Relaxed crystal structures

Cd2TeS (P-4m2), relaxed in HSE06:
{"group": "P-4m2", "cell": {"a": 4.408, "c": 6.194}, "sites": [["S", "1a", 0, 0, 0], ["Te", "1c", 0.5, 0.5, 0.5], ["Cd", "2g", 0, 0.5, 0.2208]]}

Cd2PoSe (I-42d), relaxed in HSE06:
{"group": "I-42d", "cell": {"a": 6.457, "c": 12.839}, "sites": [["Cd", "8d", 0.281, 0.25, 0.125], ["Po", "4a", 0, 0, 0], ["Se", "4b", 0, 0, 0.5]]}

Cd3TeSe2 (Imm2), relaxed in HSE06:
{"group": "Imm2", "cell": {"a": 4.447, "b": 13.337, "c": 6.269}, "sites": [["Te", "2a", 0, 0, 0], ["Se", "4d", 0, 0.3315, -0.0037], ["Cd", "2b", 0, 0.5, 0.2255], ["Cd", "4d", 0, 0.1743, 0.2581]]}

Cd4TeSe3 (I-42m), relaxed in HSE06:
{"group": "I-42m", "cell": {"a": 6.249, "c": 12.472}, "sites": [["Te", "2a", 0, 0, 0], ["Se", "2b", 0, 0, 0.5], ["Se", "4d", 0, 0.5, 0.25], ["Cd", "8i", 0.2604, 0.2604, 0.1293]]}

Cd4Te3Se (I-42m), relaxed in HSE06:
{"group": "I-42m", "cell": {"a": 6.467, "c": 12.916}, "sites": [["Se", "2a", 0, 0, 0], ["Te", "2b", 0, 0, 0.5], ["Te", "4d", 0, 0.5, 0.25], ["Cd", "8i", 0.2394, 0.2394, 0.1207]]}

Cd2TeSe (Pmc21), relaxed in HSE06:
{"group": "Pmc2_1", "cell": {"a": 4.5, "b": 7.766, "c": 7.343}, "sites": [["Cd", "2a", 0, 0.3216, 0.9906], ["Cd", "2b", 0.5, 0.8462, 0.0153], ["Te", "2a", 0, 0.3295, 0.3769], ["Se", "2b", 0.5, 0.8355, 0.3789]]}

Cd2TeSe (Pna21), relaxed in HSE06:
{"group": "Pna2_1", "cell": {"a": 7.777, "b": 8.978, "c": 7.342}, "sites": [["Te", "4a", 0.0862, 0.1238, 0], ["Se", "4a", 0.0786, 0.6261, 0], ["Cd", "4a", 0.0952, 0.1344, 0.3864], ["Cd", "4a", 0.0732, 0.6156, 0.3638]]}

Cd2TeSe (Cmmm), relaxed in HSE06:
{"group": "Cmmm", "cell": {"a": 11.196, "b": 10.655, "c": 4.525}, "sites": [["Te", "4g", 0.1862, 0, 0], ["Cd", "4i", 0, 0.1858, 0], ["Cd", "4h", 0.3333, 0, 0.5], ["Se", "4j", 0, 0.3177, 0.5]]}
